Relaxed surfaces of AgZr5In2 (Cmmm)

Miller indices refer to the conventional cell with roughly a = 8.8 Å, b = 8.7 Å, c = 4.4 Å. A slab's termination, or an adsorbate's site, needn't be the most stable one. Unless it was free, the lattice is the bulk crystal's, which may come from another functional.

A (221) slab (5 Ag, 10 In and 25 Zr atoms), relaxed in r2SCAN:
40
Lattice="6.2102 0 0 0.3535 10.9725 0 0 0 25.2396" pbc="T T F"
In 1.633 10.246 7.321
Zr 2.897 2.105 7.44
In 4.508 4.758 7.385
Zr 1.402 4.7 7.626
Zr 3.147 7.552 7.591
Zr 4.736 10.201 7.594
Zr 5.983 1.93 7.688
Ag 6.249 7.477 7.674
Zr 2.768 0.269 10.035
Zr 5.997 5.697 10.046
Zr 2.898 5.754 10.028
Ag 5.865 0.19 10.135
In 1.29 2.971 10.073
Zr 4.367 2.966 10.068
Zr 1.501 8.489 10.056
In 4.57 8.481 10.081
Zr 1.137 1.217 12.618
In 4.215 1.221 12.647
Zr 2.752 3.966 12.62
Ag 5.857 3.966 12.62
In 1.288 6.71 12.592
Zr 4.366 6.714 12.621
Zr 2.928 9.452 12.62
Zr 6.033 9.452 12.62
Ag 5.848 7.741 15.105
Zr 2.605 2.177 15.212
Zr 5.716 2.234 15.194
Zr 1.136 4.965 15.172
In 4.213 4.96 15.167
Zr 2.736 7.662 15.205
In 1.286 10.423 15.159
Zr 4.355 10.415 15.184
Zr 2.356 0.379 17.649
Ag 5.464 0.454 17.565
Zr 4.101 3.231 17.613
Zr 5.731 6.001 17.552
Zr 1.121 8.703 17.646
Zr 2.606 5.826 17.799
In 0.995 3.173 17.854
In 4.224 8.657 17.918

A (110) slab (3 Ag, 6 In and 15 Zr atoms), relaxed in r2SCAN with the first 12 atoms held:
24
Lattice="4.5264 0 0 0 6.2102 0 0 0 32.0474" pbc="T T F"
Zr 2.263 2.176 12.145
In 2.263 5.273 12.147
Ag 0 0.707 13.7
Zr 0 3.812 13.7
In 2.263 2.351 15.253
Zr 2.263 5.448 15.255
Zr 0 0.884 16.8
Zr 0 3.989 16.8
Zr 2.263 2.53 18.345
In 2.263 5.627 18.347
Ag 0 1.061 19.9
Zr 0 4.166 19.9
Zr 0 3.658 7.644
Ag 0 0.479 7.778
In 2.263 2.083 8.935
Zr 2.263 5.152 9.093
Zr 0 0.527 10.624
Zr 0 3.619 10.554
In 2.263 2.694 21.444
Zr 2.263 5.753 21.457
Zr 0 1.226 22.94
Zr 0 4.295 23.186
Zr 2.263 2.71 24.421
In 2.263 5.871 24.543

A (010) slab (3 Ag, 6 In and 15 Zr atoms), relaxed in r2SCAN with the first 8 atoms held:
24
Lattice="4.5264 0 0 0 9.0291 0 0 0 25.6685" pbc="T T F"
Zr 2.263 0 11.779
Zr 0 2.257 11.772
Zr 2.263 4.515 11.764
Zr 0 6.772 11.772
Zr 0 0 13.904
In 2.263 2.253 13.904
Ag 0 4.515 13.904
In 2.263 6.776 13.904
Zr 2.263 4.515 7.512
Zr 2.263 0 7.562
Zr 0 2.178 7.617
Zr 0 6.852 7.617
In 2.263 2.269 9.632
Zr 0 4.515 9.569
In 2.263 6.76 9.632
Ag 0 0 9.665
Zr 2.263 0 16.005
Zr 0 2.301 16.077
Zr 2.263 4.515 16.136
Zr 0 6.728 16.077
Ag 0 0 17.999
In 2.263 2.216 18.154
In 2.263 6.813 18.154
Zr 0 4.515 18.26
